Relaxed crystal structures

YCdIn (P-3m1), relaxed in r2SCAN:
{"group": "P-3m1", "cell": {"a": 4.82, "c": 7.523}, "sites": [["Y", "2c", 0, 0, 0.2368], ["Cd", "2d", "1/3", "2/3", 0.0297], ["In", "2d", "1/3", "2/3", 0.4436]]}

YCdTl (P63mc), relaxed in r2SCAN:
{"group": "P6_3mc", "cell": {"a": 4.842, "c": 7.529}, "sites": [["Y", "2a", 0, 0, 0], ["Cd", "2b", "1/3", "2/3", 0.2061], ["Tl", "2b", "1/3", "2/3", 0.7963]]}
